Relaxed structures from a DFT study of cleavage through a sheet of interstitial O in the (111) plane of Al (Fm-3m); 3.63 O per nm² or 1 per 4 primitive cells of the plane, neutral cell, cut between atomic planes 2.30 Å apart

They can include metastable forms, forms that only their symmetry keeps from distorting, and reference structures, such as a clean host or a free molecule. Many lattices were held, and may come from another functional. Learned potentials proposed many of the starting structures, and made any amorphous part.

A slab (28 Al and 1 O atoms), relaxed in r2SCAN with the first 4 atoms held:
29
Lattice="5.6401 0 0 2.82 4.8844 0 0 0 26.3" pbc="T T F"
Al 1.408 0.814 13.158
Al 4.228 0.814 13.158
Al 2.818 3.256 13.158
Al 5.638 3.256 13.158
Al 1.408 0.812 6.227
Al 4.228 0.813 6.218
Al 2.818 3.255 6.227
Al 5.638 3.255 6.227
Al 2.817 1.628 8.545
Al 5.639 1.628 8.545
Al 4.228 4.07 8.547
Al 7.048 4.068 8.545
Al 2.819 0 10.85
Al 5.637 0 10.85
Al 4.228 2.441 10.85
Al 7.048 2.442 10.848
Al 2.817 1.63 15.473
Al 5.639 1.63 15.473
Al 4.228 4.071 15.472
Al 7.048 4.07 15.473
Al 7.048 2.442 17.702
Al 4.228 2.454 17.773
Al 2.826 4.88 17.773
Al 5.63 4.88 17.773
Al 4.228 0.82 19.982
Al 1.408 0.767 20.147
Al 2.865 3.289 20.147
Al 5.591 3.289 20.147
O 7.048 2.449 20.912

A slab (28 Al and 1 O atoms), relaxed in r2SCAN with the first 4 atoms held:
29
Lattice="5.6401 0 0 2.82 4.8844 0 0 0 26.3" pbc="T T F"
Al 1.409 0.814 13.158
Al 4.229 0.814 13.158
Al 2.819 3.257 13.158
Al 5.639 3.257 13.158
Al 1.408 0.814 6.218
Al 4.23 0.814 6.218
Al 2.819 3.258 6.218
Al 5.639 3.257 6.211
Al 2.819 1.628 8.54
Al 5.639 1.631 8.538
Al 4.231 4.069 8.538
Al 7.047 4.069 8.538
Al 2.819 0.001 10.848
Al 5.639 0 10.839
Al 4.228 2.442 10.848
Al 7.049 2.442 10.848
Al 2.819 1.628 15.447
Al 5.639 1.632 15.484
Al 4.232 4.069 15.484
Al 7.046 4.069 15.484
Al 2.819 0.014 17.755
Al 5.639 0 17.753
Al 1.421 2.436 17.755
Al 4.217 2.436 17.755
Al 5.639 3.257 19.95
Al 1.366 0.79 20.142
Al 4.271 0.79 20.142
Al 2.819 3.306 20.142
O 2.819 1.628 20.9

A periodic cell of the crystal with a sheet of the guest (Al28O), relaxed in r2SCAN with its height free:
{"group": "R3m", "cell": {"a": 5.64, "c": 48.939}, "sites": [["Al", "3a", 0, 0, 0.1056], ["Al", "3a", 0, 0, 0.2512], ["Al", "3a", 0, 0, 0.3913], ["Al", "3a", 0, 0, 0.5363], ["Al", "3a", 0, 0, 0.678], ["Al", "3a", 0, 0, 0.8176], ["Al", "3a", 0, 0, 0.9638], ["Al", "9b", 0.0005, 0.5002, 0.6778], ["Al", "9b", 0.001, 0.5005, 0.8199], ["Al", "9b", 0.0015, 0.5007, 0.2502], ["Al", "9b", 0.0024, 0.5012, 0.1052], ["Al", "9b", 0.1668, 0.3335, 0.725], ["Al", "9b", 0.167, 0.334, 0.2975], ["Al", "9b", 0.1759, 0.3519, 0.87], ["O", "3a", 0, 0, 0.8559]]}
